Relaxed structures: Pnma Cr3C2(001) on P63/mcm Zr5Al3C(10-10)

3 cells of Cr3C2(001) on 1 of Zr5Al3C(10-10), with [100] along [0001]; the film is strained by +3.4% and −0.9% in the plane and −1.0% along its normal. The learned potential PET-MAD placed the film on the substrate, for up to three pairs of terminations. DFT then relaxed up to 6 Å on each side of the interface, with the rest of the substrate held and the rest of the film rigid, and the same atoms of each slab alone.

The interface (12 Al, 28 C, 36 Cr and 20 Zr atoms), relaxed in r2SCAN+rVV10:
96
Lattice="5.6168 0 0 0 8.2969 0 0 0 38.4" pbc="T T F"
Al 1.403 2.499 7.111
Al 4.21 5.797 7.116
Zr 2.806 0.001 7.609
Zr 0.007 8.296 7.613
Zr 4.216 3.215 8.433
Zr 1.41 5.079 8.433
Al 4.211 0.798 9.973
Zr 1.406 2.278 9.982
C 0.001 4.146 10.014
C 2.81 4.147 10.013
Zr 4.217 6.014 9.983
Al 1.407 7.496 9.976
Zr 4.214 3.213 11.606
Zr 1.407 5.08 11.607
Zr 0 0 12.375
Zr 2.808 0 12.375
Al 1.404 2.486 12.859
Al 4.213 5.811 12.859
Al 4.213 1.662 14.286
Al 1.404 6.635 14.286
Zr 0 4.148 14.77
Zr 2.808 4.148 14.77
Zr 1.433 0.914 15.565
Zr 4.239 7.375 15.582
Zr 4.253 1.856 17.112
Al 1.481 3.312 17.149
C 0.067 0.006 17.202
Al 4.071 4.964 17.152
Zr 1.427 6.452 17.162
C 2.874 8.294 17.204
Zr 1.482 0.941 18.819
Zr 4.34 7.352 18.836
Zr 5.532 4.261 19.388
Zr 2.627 4.008 19.725
Al 4.477 1.742 19.852
Al 1.672 6.62 20.019
Cr 0.47 2.36 21.73
Cr 0.29 7.905 21.672
Cr 0.427 5.088 21.796
Cr 3.866 6.396 21.801
Cr 3.735 0.844 21.924
Cr 3.965 3.626 21.895
C 1.877 3.703 22.033
C 1.745 6.484 22.123
C 1.655 0.913 22.208
C 4.476 2.241 23.152
C 4.477 5.044 23.171
C 4.442 7.767 23.167
Cr 2.432 2.289 23.414
Cr 2.466 5.052 23.383
Cr 2.421 7.821 23.399
Cr 0.19 0.903 23.758
Cr 0.253 3.675 23.79
Cr 0.231 6.457 23.75
C 2.605 3.675 24.935
C 2.616 6.432 24.95
C 2.618 0.907 24.961
Cr 4.19 2.295 25.204
Cr 4.19 5.06 25.203
Cr 4.182 7.816 25.203
Cr 1.38 2.283 25.712
Cr 1.381 5.06 25.705
Cr 1.38 7.819 25.712
C 5.425 0.908 25.96
C 5.422 3.676 25.971
C 5.427 6.441 25.962
Cr 3.028 0.912 27.136
Cr 3.028 3.678 27.136
Cr 3.028 6.443 27.136
Cr 5.201 2.293 27.494
Cr 5.201 5.058 27.494
Cr 5.201 7.824 27.494
C 1.648 2.295 27.729
C 1.648 5.06 27.729
C 1.648 7.826 27.729
C 4.635 0.909 28.842
C 4.635 3.675 28.842
C 4.635 6.44 28.842
Cr 1.063 0.909 29.098
Cr 1.063 3.675 29.098
Cr 1.063 6.441 29.098
Cr 3.203 2.294 29.242
Cr 3.203 5.06 29.242
Cr 3.203 7.825 29.242
C 0.699 2.292 30.684
C 0.699 5.058 30.684
C 0.699 7.824 30.684
Cr 4.787 0.908 30.823
Cr 4.787 3.674 30.823
Cr 4.787 6.44 30.823
Cr 2.129 0.908 31.153
Cr 2.129 3.674 31.153
Cr 2.129 6.439 31.153
C 3.509 2.291 31.336
C 3.509 5.056 31.336
C 3.509 7.822 31.336

The slab of P63/mcm Zr5Al3C(10-10) alone (12 Al, 4 C and 20 Zr atoms), relaxed in r2SCAN+rVV10:
36
Lattice="5.6168 0 0 0 8.2969 0 0 0 26.88" pbc="T T F"
Al 1.403 2.499 6.977
Al 4.21 5.797 6.982
Zr 2.806 0.001 7.475
Zr 0.007 8.296 7.479
Zr 4.216 3.215 8.299
Zr 1.41 5.079 8.299
Al 4.211 0.798 9.839
Zr 1.406 2.278 9.848
Zr 4.217 6.014 9.849
Al 1.407 7.496 9.842
C 0.001 4.146 9.881
C 2.81 4.147 9.879
Zr 4.214 3.213 11.473
Zr 1.407 5.08 11.473
Zr 0 0 12.241
Zr 2.808 0 12.241
Al 1.404 2.486 12.725
Al 4.213 5.811 12.725
Al 4.213 1.662 14.152
Al 1.404 6.635 14.152
Zr 0 4.148 14.636
Zr 2.808 4.148 14.636
Zr 1.404 0.921 15.414
Zr 4.213 7.377 15.414
C 0 0 17.032
C 2.808 0 17.032
Zr 4.213 1.859 17.025
Al 1.405 3.331 17.039
Al 4.212 4.966 17.038
Zr 1.404 6.438 17.025
Zr 1.404 0.933 18.604
Zr 4.212 7.364 18.605
Zr 0 4.149 19.415
Zr 2.809 4.15 19.417
Al 4.211 1.666 19.922
Al 1.403 6.632 19.922

The strained slab of Pnma Cr3C2(001) alone (24 C and 36 Cr atoms), relaxed in r2SCAN+rVV10:
60
Lattice="5.6168 0 0 0 8.2969 0 0 0 23.04" pbc="T T F"
Cr 0.473 2.284 6.732
Cr 0.473 5.05 6.732
Cr 0.473 7.816 6.732
Cr 3.964 0.901 6.895
Cr 3.964 3.667 6.894
Cr 3.964 6.432 6.895
C 1.827 0.901 7.119
C 1.827 3.667 7.118
C 1.827 6.433 7.119
C 4.543 2.284 8.133
C 4.543 5.049 8.133
C 4.543 7.815 8.132
Cr 2.527 2.284 8.375
Cr 2.527 5.05 8.375
Cr 2.527 7.815 8.375
Cr 0.32 0.901 8.708
Cr 0.32 3.667 8.708
Cr 0.32 6.432 8.708
C 2.709 0.901 9.925
C 2.709 3.667 9.924
C 2.709 6.433 9.925
Cr 4.286 2.284 10.179
Cr 4.286 5.05 10.179
Cr 4.286 7.815 10.18
Cr 1.472 2.284 10.68
Cr 1.472 5.05 10.68
Cr 1.472 7.815 10.68
C 5.526 0.901 10.928
C 5.526 3.667 10.928
C 5.526 6.432 10.928
Cr 3.114 0.902 12.104
Cr 3.114 3.668 12.104
Cr 3.114 6.434 12.104
Cr 5.287 2.283 12.463
Cr 5.287 5.049 12.463
Cr 5.287 7.814 12.463
C 1.735 2.285 12.698
C 1.735 5.051 12.698
C 1.735 7.816 12.698
C 4.721 0.899 13.81
C 4.721 3.665 13.81
C 4.721 6.431 13.81
Cr 1.15 0.9 14.066
Cr 1.15 3.665 14.066
Cr 1.15 6.431 14.066
Cr 3.289 2.284 14.21
Cr 3.289 5.05 14.21
Cr 3.289 7.816 14.21
C 0.786 2.283 15.653
C 0.786 5.048 15.653
C 0.786 7.814 15.653
Cr 4.874 0.899 15.791
Cr 4.874 3.664 15.791
Cr 4.874 6.43 15.791
Cr 2.216 0.898 16.121
Cr 2.216 3.664 16.121
Cr 2.216 6.43 16.121
C 3.596 2.281 16.304
C 3.596 5.047 16.304
C 3.596 7.812 16.304

The interface (12 Al, 28 C, 36 Cr and 20 Zr atoms), relaxed in r2SCAN+rVV10:
96
Lattice="5.6168 0 0 0 8.2969 0 0 0 38.4" pbc="T T F"
Al 1.403 2.499 7.222
Al 4.21 5.797 7.228
Zr 2.806 0.001 7.72
Zr 0.007 8.296 7.724
Zr 4.216 3.215 8.544
Zr 1.41 5.079 8.544
Al 4.211 0.798 10.084
Zr 1.406 2.278 10.093
C 0.001 4.146 10.126
C 2.81 4.147 10.124
Zr 4.217 6.014 10.094
Al 1.407 7.496 10.088
Zr 4.214 3.213 11.718
Zr 1.407 5.08 11.718
Zr 0 0 12.487
Zr 2.808 0 12.487
Al 1.404 2.486 12.97
Al 4.213 5.811 12.97
Al 4.213 1.662 14.398
Al 1.404 6.635 14.398
Zr 0 4.148 14.882
Zr 2.808 4.148 14.882
Zr 1.431 0.909 15.709
Zr 4.244 7.374 15.694
Al 1.228 3.312 17.242
Al 4.308 4.959 17.238
Zr 1.441 6.433 17.243
Zr 4.247 1.832 17.288
C 0.052 8.29 17.326
C 2.855 8.291 17.319
Zr 4.236 7.304 18.936
Zr 1.531 0.976 18.982
Zr 2.692 4.118 19.393
Zr 5.419 4.192 19.855
Al 1.426 6.668 19.961
Al 4.519 1.524 20.13
C 1.665 4.156 21.539
C 1.731 1.36 21.632
Cr 3.094 0 21.661
Cr 3.125 2.793 21.722
Cr 3.184 5.534 21.699
C 1.779 6.908 21.881
Cr 0.371 8.28 22.016
Cr 0.438 2.707 22.082
Cr 0.417 5.567 22.159
C 4.488 1.362 22.373
C 4.467 4.16 22.38
C 4.501 6.914 22.387
Cr 2.029 4.135 23.64
Cr 2.03 1.365 23.689
Cr 2.038 6.929 23.757
Cr 4.209 0.001 23.875
Cr 4.215 2.758 23.884
Cr 4.219 5.526 23.911
C 0.648 0.004 24.174
C 0.655 2.759 24.156
C 0.669 5.521 24.2
C 3.61 1.378 25.246
C 3.606 4.14 25.243
C 3.611 6.915 25.259
Cr 0.051 1.382 25.489
Cr 0.048 4.135 25.488
Cr 0.044 6.915 25.498
Cr 2.222 0.006 25.819
Cr 2.231 2.76 25.796
Cr 2.227 5.514 25.809
C 5.44 2.762 27.024
C 5.44 5.527 27.024
C 5.44 8.293 27.024
Cr 3.846 1.379 27.266
Cr 3.846 4.144 27.266
Cr 3.846 6.91 27.266
Cr 1.092 1.377 27.763
Cr 1.092 4.143 27.763
Cr 1.092 6.909 27.763
C 2.643 2.76 28.033
C 2.643 5.526 28.033
C 2.643 8.291 28.033
Cr 4.99 2.764 29.207
Cr 4.99 5.53 29.207
Cr 4.99 8.295 29.207
Cr 2.812 1.378 29.629
Cr 2.812 4.144 29.629
Cr 2.812 6.91 29.629
C 0.794 1.377 29.785
C 0.794 4.143 29.785
C 0.794 6.909 29.785
C 3.519 2.76 30.826
C 3.519 5.526 30.826
C 3.519 8.291 30.826
Cr 1.332 2.759 31.067
Cr 1.332 5.525 31.067
Cr 1.332 8.291 31.067
Cr 4.879 1.376 31.211
Cr 4.879 4.142 31.211
Cr 4.879 6.908 31.211

The strained slab of Pnma Cr3C2(001) alone (24 C and 36 Cr atoms), relaxed in r2SCAN+rVV10:
60
Lattice="5.6168 0 0 0 8.2969 0 0 0 23.04" pbc="T T F"
C 1.793 1.357 6.769
C 1.793 4.122 6.769
C 1.793 6.888 6.769
Cr 3.149 2.739 6.91
Cr 3.149 5.505 6.91
Cr 3.149 8.271 6.91
Cr 0.497 2.739 7.24
Cr 0.497 5.505 7.24
Cr 0.497 8.271 7.24
C 4.588 1.357 7.427
C 4.588 4.122 7.427
C 4.588 6.888 7.427
Cr 2.07 1.357 8.821
Cr 2.07 4.122 8.821
Cr 2.07 6.888 8.821
Cr 4.221 2.739 8.974
Cr 4.221 5.505 8.974
Cr 4.221 8.271 8.974
C 0.661 2.74 9.242
C 0.661 5.505 9.242
C 0.661 8.271 9.242
C 3.647 1.357 10.34
C 3.647 4.122 10.34
C 3.647 6.888 10.34
Cr 0.098 1.357 10.586
Cr 0.098 4.122 10.586
Cr 0.098 6.888 10.586
Cr 2.269 2.739 10.918
Cr 2.269 5.505 10.918
Cr 2.269 8.271 10.918
C 5.485 2.74 12.116
C 5.485 5.505 12.116
C 5.485 8.271 12.116
Cr 3.891 1.357 12.358
Cr 3.891 4.123 12.358
Cr 3.891 6.888 12.358
Cr 1.137 1.356 12.854
Cr 1.137 4.121 12.854
Cr 1.137 6.887 12.854
C 2.688 2.738 13.125
C 2.688 5.504 13.125
C 2.688 8.27 13.125
Cr 5.036 2.743 14.299
Cr 5.036 5.508 14.299
Cr 5.036 8.274 14.299
Cr 2.858 1.357 14.72
Cr 2.858 4.122 14.72
Cr 2.858 6.888 14.72
C 0.84 1.356 14.876
C 0.84 4.122 14.876
C 0.84 6.887 14.876
C 3.564 2.739 15.918
C 3.564 5.504 15.918
C 3.564 8.27 15.918
Cr 1.378 2.738 16.158
Cr 1.378 5.503 16.158
Cr 1.378 8.269 16.158
Cr 4.924 1.355 16.303
Cr 4.924 4.12 16.303
Cr 4.924 6.886 16.303
